Relaxed structures: AlIr on amorphous Al2O3

The learned potential PET-MAD made the oxide and the electrode by melting and quenching. DFT then relaxed the atoms toward forces of 0.1 eV/Å.

A periodic stack of oxide and electrode (Al98Ir39O87), relaxed in r2SCAN:
224
Lattice="10.5 0 0 0 10.5 0 0 0 28.0894" pbc="T T T"
O 8.706 2.168 0.088
O 0.646 6.473 0.227
O 8.656 8.083 0.248
Al 1.422 2.792 0.342
O 6.246 6.436 0.275
O 4.23 9.977 0.335
O 8.88 5.562 0.419
Al 8.268 9.909 0.377
O 3.222 2.321 0.545
Al 4.552 1.118 0.585
O 0.02 3.744 1.006
Al 4.96 5.489 1.003
O 1.67 9.205 0.983
Al 7.261 7.528 1.159
O 0.851 1.259 1.327
O 3.354 6.108 1.364
O 6.791 9.16 1.41
Al 10.309 5.409 1.58
O 8.389 0.4 1.906
Al 8.965 2.099 1.853
O 5.637 1.242 1.976
O 7.657 3.245 2.438
O 5.619 4.755 2.431
Al 1.889 9.294 2.697
Al 6.734 10.397 2.667
O 1.011 5.965 2.804
O 7.197 6.784 2.761
Al 7.54 4.964 3.015
Al 2.691 6.271 2.975
Al 0.858 1.093 3.103
Al 6.223 2.425 3.144
O 9.273 5.327 3.193
O 10.031 2.275 3.294
O 2.559 0.303 3.363
O 0.278 9.84 3.36
O 2.615 7.935 3.614
O 5.863 9.261 3.915
O 3.22 4.967 4.048
O 7.01 1.112 4.078
Al 5.057 4.795 4.118
Al 6.468 7.584 4.144
O 4.958 3.011 4.259
Al 0.003 5.973 4.278
O 6.922 4.64 4.688
O 5.133 6.517 4.681
O 1.264 1.8 4.931
Al 10.381 2.89 4.925
Al 10.446 9.32 5.005
Al 2.46 0.562 5.149
O 0.322 7.536 5.071
O 0.655 4.54 5.228
Al 2.267 8.026 5.446
O 7.528 7.665 5.474
Al 5.192 9.883 5.48
O 4.123 0.812 5.68
Al 7.686 1.153 5.721
Al 2.427 4.738 5.659
O 1.574 9.637 5.736
O 9.065 10.165 5.696
O 8.851 2.661 5.771
Al 4.766 2.457 5.936
O 4.043 8.616 5.973
Al 7.539 3.856 6.167
O 2.747 6.438 6.161
Al 4.484 6.944 6.291
O 6.462 2.454 6.422
Al 7.923 9.022 6.446
O 6.644 10.249 6.421
O 3.518 3.619 6.547
O 7.87 4.967 7.476
O 5.541 6.53 7.571
O 8.335 8.127 7.856
Al 7.327 6.644 8.006
Al 3.337 3.412 8.547
Al 9.956 0.887 9.271
Al 7.656 4.461 9.31
Al 5.071 5.847 9.298
Ir 1.796 1.758 9.564
Al 8.786 8.38 9.62
Al 0.645 3.881 9.859
Ir 2.712 5.403 9.9
Ir 5.359 3.436 10
Ir 0.414 6.7 10.095
Al 4.215 1.149 10.232
Ir 7.18 6.548 10.485
Al 6.13 8.806 10.514
Ir 0.399 9.45 10.474
Al 7.648 2.266 10.577
Al 2.464 8.024 10.767
Ir 8.18 10.384 10.925
Ir 9.245 4.442 11.217
Al 3.074 3.338 11.381
Ir 10.055 1.803 11.621
Al 1.817 0.801 11.789
Ir 4.883 5.413 11.811
Ir 4.198 9.695 11.806
Al 9.327 6.892 11.952
Ir 5.962 1.379 12.123
Al 1.28 5.636 12.166
Al 10.164 9.761 12.746
Al 7.202 5.375 12.761
Al 6.658 9.689 12.823
Ir 3.337 7.201 12.91
Ir 8.048 3.022 13.05
Ir 5.942 7.434 13.166
Ir 3.522 1.56 13.329
Al 5.347 3.471 13.275
Al 0.259 3.379 13.505
Ir 2.114 9.555 13.457
Ir 2.958 4.409 13.571
Ir 0.63 7.526 13.662
Ir 8.391 0.593 13.77
Ir 8.557 8.184 13.912
Ir 9.325 5.377 14.144
Al 4.313 9.195 14.433
Ir 0.621 1.068 14.499
Al 4.709 5.859 14.724
Al 6.032 1.378 14.837
Al 1.224 5.449 15.005
Ir 7.118 4.097 15.13
Al 2.311 2.724 15.287
Ir 6.532 9.434 15.275
Al 7.218 6.697 15.406
Ir 2.666 7.435 15.489
Al 8.748 2.193 15.688
Al 9.184 9.938 15.813
Ir 4.62 3.463 15.868
Al 9.909 7.288 15.873
Al 1.929 9.87 15.886
Ir 0.117 3.647 16.293
Ir 5.191 7.173 16.785
Ir 4.28 9.636 16.924
Al 0.535 1.326 17.016
Ir 8.708 5.308 17.069
Al 3.428 5.418 17.117
Ir 6.779 2.462 17.302
Ir 7.979 8.27 17.309
Al 6.214 5.005 17.355
Al 4.412 1.578 17.523
Ir 1.051 6.238 17.464
Al 6.507 10.418 17.588
Ir 0.149 8.997 17.685
Ir 2.496 3.122 17.787
Ir 8.792 0.69 17.935
Al 2.55 8.152 17.958
Ir 2.3 0.272 18.322
Al 9.524 6.944 18.749
Al 8.45 3.518 18.901
Al 1.269 4.656 19.227
Ir 0.15 2.514 19.342
Al 0.103 0.104 19.55
Al 2.437 2.003 20.077
O 7.953 4.077 20.626
O 1.997 5.588 20.64
O 9.605 7.029 20.604
O 4.882 4.194 20.869
O 6.094 1.48 21.178
Al 6.549 4.846 21.299
O 6.72 6.554 21.259
Al 9.517 3.436 21.448
Al 0.568 6.375 21.411
O 7.167 8.905 21.416
Al 3.47 5.093 21.497
Al 8.225 7.515 21.62
Al 6.602 0.001 21.917
Al 5.226 2.722 21.94
Al 5.637 7.872 22.081
O 4.035 6.695 22.204
O 10.497 4.887 22.268
O 4.977 9.563 22.388
O 1.22 7.466 22.633
O 2.788 4.148 22.913
O 8.96 2.824 22.96
O 6.054 4.323 22.986
O 8.942 7.294 23.274
O 7.404 0.38 23.368
O 4.54 1.903 23.385
Al 4.231 0.041 23.602
Al 1.097 4.51 23.601
Al 2.755 6.922 23.561
O 6.305 7.347 23.651
O 2.564 0.568 24.015
Al 8.179 1.75 24.011
Al 2.844 2.496 23.969
Al 5.706 5.705 24.06
Al 0.03 7.326 24.191
O 1.167 2.942 24.38
O 1.343 6.028 24.512
O 3.092 8.457 24.528
O 4.104 6.099 24.739
Al 7.826 7.324 24.745
O 0.262 9.084 24.75
Al 1.89 9.732 24.955
O 9.491 1.128 25.129
O 5.112 0.131 25.152
Al 5.249 1.898 25.319
O 6.975 2.247 25.311
O 6.882 5.836 25.435
O 7.9 9.027 25.367
O 3.748 2.865 25.498
Al 9.412 9.928 25.633
Al 0.067 2.46 25.678
O 9.453 6.976 25.733
Al 4.117 7.535 25.74
Al 6.36 9.677 26.017
O 9.824 3.899 26.209
O 5.513 8.235 26.349
O 2.016 9.93 26.686
O 0.997 1.791 27.014
Al 6.436 5.281 27.004
Al 7.183 2.073 27.147
O 3.039 7.377 27.148
O 7.171 0.206 27.241
Al 3.753 3.33 27.209
O 5.307 2.024 27.266
O 7.276 3.869 27.41
O 9.797 10.07 27.391
O 4.772 4.748 27.494
Al 9.623 6.877 27.473
O 2.221 4.276 27.559
Al 9.055 3.897 27.737
Al 0.864 0.186 27.924
Al 2.271 5.981 27.923
Al 2.956 9.024 27.876

A periodic stack of oxide and electrode (Al98Ir39O87), relaxed in r2SCAN:
224
Lattice="10.5 0 0 0 10.5 0 0 0 27.3814" pbc="T T T"
O 7.455 10.382 0.167
O 6.224 2.103 0.267
O 2.943 1.949 0.511
O 6.567 7.413 0.709
O 2.122 10.041 0.656
Al 1.937 8.169 0.856
Al 7.972 1.404 0.972
Al 6.665 4.013 1.034
O 0.335 3.189 1.079
O 3.873 8.184 1.072
O 4.831 3.878 1.159
Al 1.313 4.753 1.292
Al 10.329 10.072 1.318
O 8.009 3.072 1.74
O 1.935 6.547 1.682
O 0.331 8.427 1.809
Al 2.46 0.94 1.886
O 10.157 5.339 1.997
O 8.948 0.453 2.176
Al 9.589 3.663 2.228
O 0.838 0.729 2.403
O 6.793 5.319 2.401
Al 6.989 7.116 2.432
Al 3.938 3.541 2.655
Al 10.284 6.977 2.729
O 2.385 4.366 2.758
Al 4.231 8.366 2.797
O 3.578 1.797 3.04
O 5.96 8.421 3.109
O 8.585 7.344 3.176
Al 2.36 6.056 3.308
Al 9.991 0.944 3.567
O 3.422 9.69 3.671
O 9.794 2.753 3.752
O 3.809 6.904 3.772
O 4.852 4.232 4.001
Al 6.666 4.784 4.132
O 0.882 6.555 4.1
O 5.806 0.365 4.497
Al 4.088 0.883 4.482
O 8.596 5.191 4.748
Al 6.2 9.186 4.746
O 10.257 10.198 4.683
O 7.148 3.228 4.849
O 6.458 6.422 4.86
Al 8.29 6.974 5.014
Al 8.906 3.506 5.117
Al 4.765 6.75 5.364
O 7.713 8.721 5.387
Al 6.523 1.701 5.503
Al 3.08 9.156 5.488
O 8.104 1.032 5.716
O 4.804 2.224 5.67
Al 4.122 3.892 5.654
O 4.797 8.505 5.658
O 2.525 3.149 5.823
O 3.097 0.362 5.915
Al 0.816 6.8 5.92
Al 9.321 9.406 5.88
O 9.72 7.582 5.971
O 2.092 7.95 6.093
O 4.266 5.452 6.343
O 9.849 2.921 6.497
Al 1.031 3.562 6.739
O 0.918 5.264 6.7
Al 3.137 1.8 7.031
Al 8.948 1.436 7.196
O 9.708 10.278 7.402
O 1.541 2.229 7.86
Ir 4.895 2.369 8.691
Ir 7.357 1.623 9.041
Al 8.196 7.078 9.147
Al 9.297 10.113 9.141
Al 4.484 4.72 9.324
Al 5.229 10.498 9.265
Al 8.91 3.468 9.478
Al 1.687 1.994 9.604
Ir 7.078 9.095 9.722
Ir 6.926 4.948 9.809
Al 5.486 7.128 9.771
Al 1.553 5.271 9.971
Ir 9.742 5.684 10.34
Al 0.205 7.962 10.687
Ir 3.479 0.77 10.771
Ir 0.802 10.443 10.779
Al 5.474 2.7 10.994
Al 8.73 1.4 11.089
Ir 3.046 3.633 11.069
Ir 3.479 6.37 11.064
Al 2.664 8.852 11.057
Ir 0.147 3.064 11.213
Ir 7.273 7.118 11.627
Ir 5.008 8.794 11.564
Ir 8.841 9.429 11.627
Ir 6.39 0.569 11.67
Ir 5.598 4.811 12.178
Al 8.343 4.931 12.244
Al 0.949 4.999 12.649
Al 2.056 1.952 12.713
Ir 7.347 2.777 12.812
Ir 9.791 7.014 12.809
Al 4.286 0.393 13.008
Ir 10.257 0.862 12.987
Ir 2.023 7.322 13.063
Al 4.846 6.92 13.344
Al 6.584 9.212 13.432
Ir 3.299 4.717 13.674
Ir 9.739 3.402 13.776
Al 1.432 9.654 13.761
Al 5.205 2.934 14.002
Al 9.262 9.255 14.076
Ir 7.441 7.019 14.227
Ir 7.763 0.73 14.483
Ir 3.911 9.013 14.504
Al 9.528 5.679 14.926
Ir 3.263 1.657 14.999
Al 1.557 3.649 15.002
Ir 5.816 5.123 15.082
Ir 0.314 7.774 15.253
Al 10.317 1.287 15.406
Al 7.707 3.502 15.444
Al 2.574 6.564 15.424
Al 5.507 0.12 15.524
Al 5.883 7.752 16.014
Ir 8.158 8.824 16.248
Ir 1.802 10.191 16.168
Al 3.817 3.996 16.266
Ir 5.691 2.401 16.443
Ir 10.031 3.69 16.368
Al 7.874 0.82 16.939
Ir 7.809 6.074 16.863
Al 3.777 8.893 17.134
Ir 4.319 6.313 17.246
Al 1.866 2.197 17.291
Al 10.287 9.125 17.294
Al 10.182 6.235 17.43
Ir 1.798 4.807 17.555
Al 6.115 4.548 17.717
Ir 1.765 7.573 17.732
Ir 6.052 9.773 17.74
Ir 3.872 0.821 17.82
Ir 10.228 1.06 17.822
Ir 8.046 2.98 18.184
Al 7.503 7.92 18.479
Al 1.803 9.947 18.636
Al 10.454 3.552 18.791
Al 6.141 1.643 19.024
Al 3.074 5.938 19.268
Al 3.306 0.815 20.211
O 7.793 8.364 20.259
O 6.995 0.657 20.417
O 1.798 10.272 20.402
Al 8.776 2.405 20.542
O 5.104 2.283 20.555
O 10.33 3.417 20.568
O 9.611 0.812 20.824
O 4.002 5.164 20.771
O 2.489 2.408 20.901
Al 8.309 10.033 21.008
Al 3.916 3.399 21.114
O 4.398 10.4 21.39
O 5.36 7.603 21.478
Al 0.434 10.303 21.474
Al 7.17 7.402 21.579
Al 5.79 0.979 21.675
Al 1.152 3.297 21.658
O 6.933 5.578 21.743
Al 5.179 5.91 21.872
O 9.734 9.081 21.869
Al 4.291 8.842 22.228
O 8.269 2.826 22.32
O 1.528 4.901 22.276
O 7.677 10.357 22.682
Al 7.891 4.49 22.841
O 2.762 8.285 22.813
O 3.863 3.628 22.875
O 1.14 0.113 23.083
O 6.055 1.965 23.111
O 7.649 7.803 23.184
O 0.686 2.841 23.319
Al 2.953 5.158 23.259
O 4.574 5.891 23.546
Al 8.997 9.019 23.51
Al 7.735 1.383 23.636
O 9.341 5.181 23.624
O 5.227 9.185 23.7
O 3.723 1.08 23.933
Al 1.703 9.105 23.901
Al 4.635 2.513 24.035
Al 0.447 4.518 23.976
Al 0.549 1.344 24.193
O 9.38 0.861 24.417
O 7.048 4.615 24.431
O 0.096 8.469 24.371
O 1.901 5.417 24.64
Al 6.609 8.469 24.593
Al 4.268 10.193 24.847
Al 5.424 5.351 25.126
O 8.191 9.095 25.171
O 7.057 0.964 25.252
O 2.609 9.697 25.345
Al 8.632 4.934 25.38
O 4.726 3.601 25.533
O 6.382 6.929 25.534
O 10.091 3.933 25.612
O 1.199 1.58 25.852
Al 8.642 0.15 26.068
Al 10.269 8.054 26.063
O 5.426 9.237 26.122
Al 2.397 5.974 26.249
O 9.129 6.629 26.192
O 4.375 0.925 26.326
O 4.148 6.359 26.287
Al 2.524 0.59 26.596
Al 6.1 0.493 26.656
O 1.403 7.452 26.653
Al 0.097 2.698 26.788
Al 7.519 6.651 26.865
O 9.202 1.639 27.045
O 7.398 4.89 26.996
O 9.996 9.59 26.966
O 2.025 4.58 27.138
Al 5.012 7.758 27.084
Al 4.484 2.677 27.173

A periodic stack of oxide and electrode (Al98Ir39O87), relaxed in r2SCAN:
224
Lattice="10.5 0 0 0 10.5 0 0 0 27.5623" pbc="T T T"
O 0.281 10.332 0.033
O 6.244 0.07 0.274
O 8.446 1.773 0.304
O 6.014 7.432 0.371
Al 6.913 8.916 0.586
Al 6.892 5.958 0.75
Al 9.946 1.052 0.856
Al 9.741 7.153 0.867
Al 2.527 1.476 1.336
Al 3.933 6.11 1.316
Al 2.183 8.674 1.484
O 5.524 5.18 1.64
Al 7.362 0.951 1.685
O 0.796 1.829 1.779
O 8.371 6.353 1.776
O 0.756 7.551 1.804
O 3.415 2.742 2.016
O 2.655 5.307 2.232
O 3.58 7.745 2.21
O 7.214 9.576 2.202
O 2.548 10.339 2.173
O 6.503 2.319 2.329
O 9.089 0.708 2.39
Al 5.931 3.842 2.883
Al 1.377 6.123 3.197
Al 10.322 1.457 3.348
Al 2.957 3.753 3.32
Al 8.474 5.974 3.534
O 10.206 5.624 3.655
Al 2.512 0.363 3.897
O 7.255 4.65 3.907
Al 7.195 9.121 3.869
O 4.572 4.22 4.034
Al 3.79 7.993 4.014
O 9.935 2.832 4.216
O 8.151 7.607 4.219
O 5.612 8.352 4.214
O 0.748 0.178 4.278
O 2.88 1.995 4.424
O 1.784 4.611 4.363
O 1.998 7.374 4.362
O 3.487 9.682 4.739
Al 0.139 4.235 4.852
O 7.55 10.438 4.948
O 4.251 6.761 5.461
O 5.612 2.173 5.634
Al 4.485 5.024 5.602
Al 7.517 4.282 5.7
Al 3.908 2.309 5.835
O 8.769 5.548 5.777
Al 0.318 9.889 5.805
Al 8.635 7.308 5.926
Al 5.608 7.821 5.889
O 10.178 8.188 5.934
Al 7.05 1.262 5.962
Al 1.374 7.487 6.03
O 8.169 2.707 6.309
O 3.375 3.946 6.465
O 6.043 4.995 6.527
O 1.83 9.143 6.531
O 0.386 3.731 6.602
Al 3.449 9.861 6.574
O 7.173 7.967 6.703
O 10.334 0.65 6.905
O 3.368 1.068 7.004
O 4.933 9.018 7.022
Al 9.741 2.432 7.251
O 1.643 6.29 7.301
Al 1.874 4.403 7.45
O 6.948 0.498 7.596
Al 6.561 9.282 7.918
Al 5.888 5.042 8.378
Al 0.199 0.068 8.611
Al 3.156 1.444 8.796
Al 1.723 7.082 9.089
Al 6.984 1.349 9.223
Ir 8.123 6.264 9.415
Ir 9.98 8.242 9.489
Ir 9.515 2.006 9.719
Ir 4.732 3.246 9.739
Al 9.993 4.539 9.731
Ir 2.286 9.618 9.735
Ir 1.962 3.568 9.753
Ir 7.392 3.756 9.828
Ir 3.79 5.744 9.809
Al 4.492 8.369 9.976
Ir 7.05 8.607 10.153
Ir 4.844 0.34 10.268
Al 8.969 10.191 10.471
Al 1.225 1.322 10.66
Al 6.011 6.457 10.84
Ir 1.232 5.751 11.214
Al 9.381 6.794 11.489
Al 0.802 8.797 11.525
Ir 6.111 2.219 11.799
Ir 3.021 7.551 11.827
Ir 3.395 2.006 11.899
Al 8.665 3.178 11.863
Al 4.296 4.406 11.886
Al 6.69 10.351 11.865
Ir 6.788 4.782 12.343
Al 3.218 10.003 12.256
Al 1.42 3.548 12.42
Ir 8.808 0.858 12.623
Ir 5.387 8.459 12.76
Ir 1.026 0.904 13.101
Ir 7.687 7.095 13.234
Ir 9.881 4.96 13.314
Al 1.004 7.061 13.53
Ir 9.969 9.032 13.617
Ir 2.857 5.358 13.653
Ir 5.022 0.6 13.82
Al 5.258 6.222 14.002
Al 9.912 2.694 14.138
Ir 5.313 3.48 14.126
Al 7.178 1.784 14.202
Al 7.619 9.453 14.225
Al 2.957 1.904 14.36
Ir 3.176 8.089 14.51
Al 7.772 4.682 14.668
Al 1.414 9.765 14.958
Al 9.271 7.037 15.139
Ir 9.46 0.706 15.321
Al 0.832 4.923 15.344
Al 5.25 8.76 15.4
Ir 3.357 3.791 15.923
Ir 6.93 6.878 15.909
Ir 6.658 0.133 16.177
Ir 3.635 0.239 16.154
Al 3.041 6.246 16.203
Ir 0.906 7.467 16.244
Ir 7.693 2.791 16.405
Al 5.721 4.798 16.375
Al 5.21 2.142 16.64
Ir 9.143 5.151 16.895
Al 10.105 2.573 16.994
Ir 0.94 10.494 17.175
Al 2.263 2.033 17.297
Al 2.968 8.724 17.351
Al 8.782 10.478 17.535
Ir 1.247 4.288 17.634
Al 6.542 8.674 17.708
Ir 4.836 6.832 17.795
Ir 8.896 7.957 17.822
Al 3.823 4.495 18.326
Ir 6.31 3.597 18.464
Al 7.182 6.044 18.459
Al 0.603 8.579 18.684
Ir 2.299 6.753 18.762
Al 10.335 6.027 18.873
O 8.955 0.753 19.174
Al 7.916 1.962 20.035
Al 8.432 9.623 19.971
O 6.999 5.978 20.342
O 10.295 9.138 20.459
O 9.606 5.91 20.562
O 6.76 3.346 20.725
O 7.233 0.343 20.766
O 4.664 1.156 20.795
O 3.077 6.364 20.783
O 2.596 9.899 20.821
O 9.171 3.097 20.894
O 5.166 8.611 20.89
O 1.158 1.515 20.971
Al 8.174 4.706 21.009
Al 3.299 8.191 20.977
O 3.417 3.353 21.097
Al 5.139 2.835 21.208
Al 6.492 7.422 21.224
Al 9.676 7.575 21.248
Al 0.923 10.242 21.234
Al 2.95 1.296 21.25
O 8.046 8.317 21.276
Al 5.659 10.3 21.371
Al 0.229 2.846 21.741
Al 2.738 4.902 21.719
O 0.986 4.494 22.049
O 8.458 5.256 22.742
O 0.118 7.254 22.737
O 2.962 7.987 22.767
O 6.019 6.966 22.888
O 0.624 9.96 22.905
O 2.92 1.161 23.034
O 5.327 2.67 22.968
Al 10.295 5.527 23.016
O 5.431 10.3 23.102
O 3.747 5.232 23.225
O 0.23 2.299 23.415
Al 4.232 6.978 23.514
Al 1.399 0.743 23.935
Al 4.51 1.287 23.889
Al 7.2 5.961 23.89
Al 1.255 8.379 23.858
Al 4.806 3.98 24.08
O 6.085 4.933 24.641
O 0.074 5.018 24.671
Al 5.694 9.428 24.67
O 3.86 2.773 24.934
O 2.038 9.766 24.867
Al 0.247 3.161 25.038
O 4.599 7.967 25.005
O 8.356 6.557 25.113
O 2.019 7.015 25.104
O 7.289 9.1 25.157
O 10.363 8.626 25.312
O 4.902 0.342 25.388
O 1.227 1.656 25.499
Al 8.679 8.257 25.69
O 9.156 3.397 25.821
Al 9.157 5.222 26.049
Al 2.646 2.519 26.135
Al 3.292 7.69 26.186
O 1.652 3.957 26.253
Al 1.507 5.711 26.262
Al 1.053 9.553 26.308
O 6.122 2.587 26.601
Al 5.216 1.174 26.914
Al 7.729 3.055 26.885
O 10.4 6.071 27.11
O 7.771 4.854 27.238
O 3.185 6.229 27.222
O 3.387 1.449 27.329
O 2.41 8.78 27.287
O 8.599 8.271 27.517

A periodic stack of oxide and electrode (Al98Ir39O87), relaxed in r2SCAN:
224
Lattice="10.5 0 0 0 10.5 0 0 0 27.7883" pbc="T T T"
O 8.26 0.201 0.107
Al 4.95 4.905 0.281
O 5.377 3.123 0.48
Al 7.743 6.756 0.5
O 5.962 6.281 0.553
O 3.24 5.013 0.784
O 4.617 0.45 0.904
O 3.837 8.231 0.883
Al 2.198 7.281 1.049
Al 2.959 9.878 1.104
Al 0.797 1.817 1.233
O 0.725 6.071 1.156
Al 6.951 2.981 1.388
O 7.098 8.303 1.415
O 1.64 3.236 1.7
Al 5.39 7.801 1.741
O 1.515 8.834 1.707
Al 8.538 0.439 1.815
O 2.17 0.834 1.851
O 6.993 1.317 2.194
O 9.866 1.59 2.245
O 8.468 6.446 2.171
Al 2.185 4.825 2.357
O 9.287 9.53 2.446
Al 5.406 0.523 2.486
O 6.787 4.241 2.528
Al 10.145 6.019 2.594
O 2.682 6.531 2.651
Al 8.292 8.154 2.779
O 5.314 9.328 2.913
Al 2.74 2.224 2.978
O 5.303 6.79 3.288
O 3.367 3.882 3.365
Al 0.699 8.87 3.35
O 4.321 1.443 3.526
O 0.637 4.937 3.571
Al 6.499 5.488 3.708
O 10.022 7.482 3.663
Al 10.363 1.273 3.936
O 1.434 2.037 4.209
Al 3.385 7.068 4.189
O 7.522 8.179 4.412
O 2.141 8.393 4.353
O 0.323 10.164 4.485
Al 5.816 8.804 4.555
O 8.806 1.081 4.738
O 7.899 5.59 4.922
Al 3.914 4.265 5.009
O 5.589 4.769 5.12
Al 8.989 7.111 5.215
O 5.92 10.496 5.217
Al 4.634 1.372 5.336
Al 1.04 5.041 5.336
O 2.797 5.641 5.252
O 4.359 8.184 5.363
Al 7.331 0.983 5.659
O 6.353 2.409 5.703
Al 2.859 9.16 5.789
O 3.125 0.4 5.88
O 3.577 2.776 5.877
Al 7.114 4.073 5.894
Al 1.903 1.926 5.97
O 10.458 6.252 5.995
Al 9.741 10.325 5.986
O 9.595 8.539 6.246
O 0.973 3.58 6.363
O 0.284 1.202 6.619
O 8.586 3.747 6.905
O 8.172 0.162 6.958
O 1.904 8.484 7.132
Al 0.302 7.569 7.171
Al 10.208 2.779 7.492
Al 8.037 4.262 8.611
Al 8.122 0.164 8.701
Al 2.005 8.5 8.974
Al 3.667 2.279 9.182
Al 1.608 5.07 9.359
Ir 0.01 6.907 9.436
Ir 6.156 2.797 9.507
Al 5.74 5.191 9.551
Ir 8.913 2.249 9.717
Ir 1.196 2.631 9.78
Ir 2.547 0.23 9.899
Ir 9 8.838 9.998
Al 4.953 0.178 10.145
Al 0.076 0.327 10.115
Ir 7.87 6.347 10.148
Ir 3.589 4.32 10.433
Ir 9.879 4.646 10.429
Ir 4.023 8.446 10.55
Al 6.57 8.54 10.623
Ir 7.174 0.533 10.885
Ir 1.089 8.624 11.313
Al 2.805 6.544 11.625
Al 7.297 3.232 11.702
Ir 5.464 6.373 11.691
Al 10.201 2.436 11.84
Ir 4.969 1.98 11.91
Al 2.494 2.171 12.04
Al 10.03 6.605 12.051
Ir 1.361 4.538 12.236
Al 8.919 9.608 12.271
Ir 3.228 10.204 12.36
Al 4.604 4.311 12.632
Ir 7.676 7.049 12.819
Ir 0.615 0.417 12.859
Al 4.943 8.291 13.133
Ir 8.31 1.375 13.213
Ir 9.131 4.183 13.231
Al 1.963 8.49 13.659
Al 5.413 0.535 13.762
Ir 3.51 6.228 14.043
Ir 10.03 8.239 14.041
Ir 6.412 3.181 14.146
Ir 7.123 9.289 14.07
Al 0.811 3.047 14.231
Al 6.18 5.688 14.287
Al 0.96 5.938 14.258
Ir 3.372 3.224 14.364
Al 2.442 0.873 14.686
Al 8.854 6.149 14.755
Al 9.841 0.355 14.96
Ir 3.845 9.305 15.101
Al 8.798 2.974 15.405
Ir 7.402 0.982 15.698
Ir 4.778 1.596 15.913
Al 2.528 7.328 16.055
Al 8.445 8.646 16.136
Ir 1.121 9.521 16.052
Ir 2.161 4.806 16.153
Ir 5.032 4.494 16.274
Al 5.86 9.633 16.441
Ir 10.496 6.909 16.534
Ir 0.615 2.075 16.556
Ir 7.867 5.009 16.64
Al 10.347 4.424 17.021
Al 3.066 2.819 17.22
Al 6.634 2.86 17.256
Ir 3.012 0.33 17.426
Al 6.013 6.49 17.447
Al 8.873 0.879 17.561
Ir 4.154 8.216 17.785
Al 3.543 5.804 17.889
Al 1.697 8.437 18.229
Ir 9.78 9.1 18.218
Al 8.726 6.633 18.349
Ir 7.025 8.499 18.27
Ir 6.281 0.666 18.404
Al 0.824 0.545 18.583
Al 4.37 10.046 19.374
Al 8.017 10.225 19.965
O 9.384 6.301 20.069
Al 9.917 8.038 20.393
O 0.662 0.764 20.53
O 3.416 0.012 20.907
O 8.242 1.434 21.077
Al 1.681 9.936 21.102
Al 9.652 4.984 21.247
O 1.084 8.243 21.236
O 8.631 8.929 21.342
O 10.484 3.327 21.425
Al 9.943 1.642 21.459
O 5.355 2.765 21.539
Al 4.02 1.556 21.605
O 7.896 4.289 21.559
O 1.094 5.592 21.599
Al 7.127 2.694 21.767
O 6.374 7.171 21.92
O 2.935 2.97 21.978
Al 1.504 3.978 22.166
Al 2.118 6.965 22.219
O 3.553 5.597 22.458
O 3.632 8.071 22.453
Al 4.437 4.016 22.552
Al 7.449 8.441 22.598
Al 7.457 5.788 22.67
O 9.285 5.867 22.759
Al 4.883 6.774 22.892
O 1.83 10.254 22.875
O 9.771 0.913 23.145
O 5.907 5.013 23.142
O 4.387 0.712 23.19
Al 3.493 9.656 23.224
O 7.004 9.924 23.291
O 6.995 2.067 23.552
Al 8.07 0.657 23.812
O 0.944 4.289 23.831
Al 0.698 0.396 24.042
Al 0.065 5.9 23.953
O 1.324 7.197 23.953
O 7.683 7.295 23.968
O 4.603 3.336 24.248
Al 5.344 1.743 24.285
O 5.131 6.731 24.721
O 3.384 9.061 24.901
O 1.269 1.805 24.969
Al 5.338 4.902 24.989
Al 0.487 3.41 25.275
Al 1.76 8.265 25.407
O 0.861 9.836 25.433
O 8.333 0.363 25.542
O 9.875 5.608 25.512
Al 6.75 7.226 25.468
O 9.313 3.001 25.656
O 6.948 5.185 25.779
O 5.048 1.009 25.922
O 5.991 8.996 26.168
Al 4.417 9.761 26.16
Al 8.457 4.441 26.41
O 4.277 4.667 26.416
Al 1.66 0.846 26.46
O 1.146 4.325 26.674
O 7.993 7.778 26.748
Al 7.641 9.549 26.691
Al 8.917 1.593 26.83
O 1.514 7.261 26.887
O 2.88 2.255 27.1
Al 0.214 5.891 27.14
O 2.863 10.158 27.095
Al 2.762 4.025 27.168
O 0.222 1.364 27.422
Al 4.525 1.752 27.496
O 8.02 2.929 27.73
O 8.975 5.506 27.73
